Relaxed crystal structures

MgIn2Te4 (I-4), relaxed in rev-vdW-DF2:
{"group": "I-4", "cell": {"a": 6.284, "c": 12.57}, "sites": [["Mg", "2a", 0, 0, 0], ["In", "2b", 0, 0, 0.5], ["In", "2c", 0, 0.5, 0.25], ["Te", "8g", 0.2767, 0.2217, 0.1374]]}

MgIn2Te4 (I-42m), relaxed in rev-vdW-DF2:
{"group": "I-42m", "cell": {"a": 6.278, "c": 12.57}, "sites": [["Mg", "2a", 0, 0, 0], ["In", "4d", 0, 0.5, 0.25], ["Te", "8i", 0.2762, 0.2762, 0.1105]]}

Mg3In2As4 (P-43m), relaxed in rev-vdW-DF2:
{"group": "P-43m", "cell": {"a": 6.259}, "sites": [["In", "1a", 0, 0, 0], ["In", "1b", 0.5, 0.5, 0.5], ["Mg", "3c", 0, 0.5, 0.5], ["As", "4e", 0.2527, 0.2527, 0.2527]]}

Mg3In2As4 (P-42m), relaxed in rev-vdW-DF2:
{"group": "P-42m", "cell": {"a": 6.199, "c": 6.17}, "sites": [["In", "1a", 0, 0, 0], ["In", "1d", 0.5, 0.5, 0], ["Mg", "2f", 0.5, 0, 0.5], ["Mg", "1b", 0.5, 0.5, 0.5], ["As", "4n", 0.2509, 0.2509, 0.2585]]}

MgIn2Te4 (P-42m), relaxed in rev-vdW-DF2:
{"group": "P-42m", "cell": {"a": 6.286, "c": 6.293}, "sites": [["Mg", "1a", 0, 0, 0], ["In", "2f", 0.5, 0, 0.5], ["Te", "4n", 0.2745, 0.2745, 0.2213]]}
